Relaxed point defects in Cs3W2Si2N8 (Pmm2)

Each is one defect in a periodic cell, named by the atoms that it adds and removes. Nearby atoms may have rearranged, and its site needn't be the most stable one. Unless it was free, the lattice is the bulk crystal's, which may come from another functional.

One interstitial He atom (Cs12HeN32Si8W8, net moment 4 μB), relaxed in r2SCAN with the lattice free:
61
Lattice="-0.0142 -5.8654 -8.5394 0.0142 -5.8654 8.5394 -11.6238 17.5963 -0.0186" pbc="T T T"
N -2.98 -1.504 -7.417
N -8.569 7.369 -7.388
W -2.904 0 -6.319
W -8.591 5.866 -6.253
Cs -5.544 2.933 -5.884
N -1.319 -5.866 -5.377
N -4.351 -0.001 -5.171
N -7.138 5.866 -5.168
Si -11.591 11.731 -4.365
Si -5.73 0 -4.137
N -0.006 -7.234 -3.294
N -0.008 -4.497 -3.294
N -5.756 1.409 -3.126
N -5.756 4.457 -3.126
W -0.331 -8.798 -2.453
W -0.336 -2.933 -2.453
Cs -2.91 0 -2.328
Cs -8.652 5.869 -2.342
W -5.761 2.933 -2.085
N -7.324 2.933 -1.002
N -7.328 8.798 -1.003
N -4.317 -2.933 -0.947
N -1.558 -2.933 -0.858
N -4.313 2.933 -0.949
N -0.268 -8.798 -0.457
N -0.273 -2.933 -0.457
Cs -5.72 0 0.068
Cs -11.557 5.865 0.085
Cs -5.72 5.865 0.068
Cs -11.557 11.731 0.085
Si -3.029 -2.933 0.195
Si -3.026 2.933 0.194
Si -8.171 2.933 0.415
Si -8.173 8.798 0.415
N -2.969 -4.362 1.123
N -2.969 -1.504 1.123
N -2.966 1.504 1.122
N -8.555 4.362 1.151
N -8.555 7.369 1.152
N -8.555 10.227 1.152
W -2.89 0 2.22
W -8.577 5.865 2.286
Cs -11.44 8.798 2.437
Cs -11.425 14.664 2.438
Cs -5.53 2.933 2.656
N -1.305 -5.865 3.163
N -10.123 5.865 3.253
N -10.123 11.731 3.253
N -4.337 0.001 3.368
N -7.123 5.865 3.371
Si -11.577 11.731 4.175
Si -5.715 0 4.402
He -8.622 8.798 4.355
N 0.006 -7.234 5.245
N 0.008 -4.497 5.245
N -5.743 1.409 5.414
N -5.743 4.457 5.414
Cs -2.896 0 6.211
Cs -8.638 5.862 6.197
W -5.75 2.933 6.454
N -1.54 -2.933 7.682
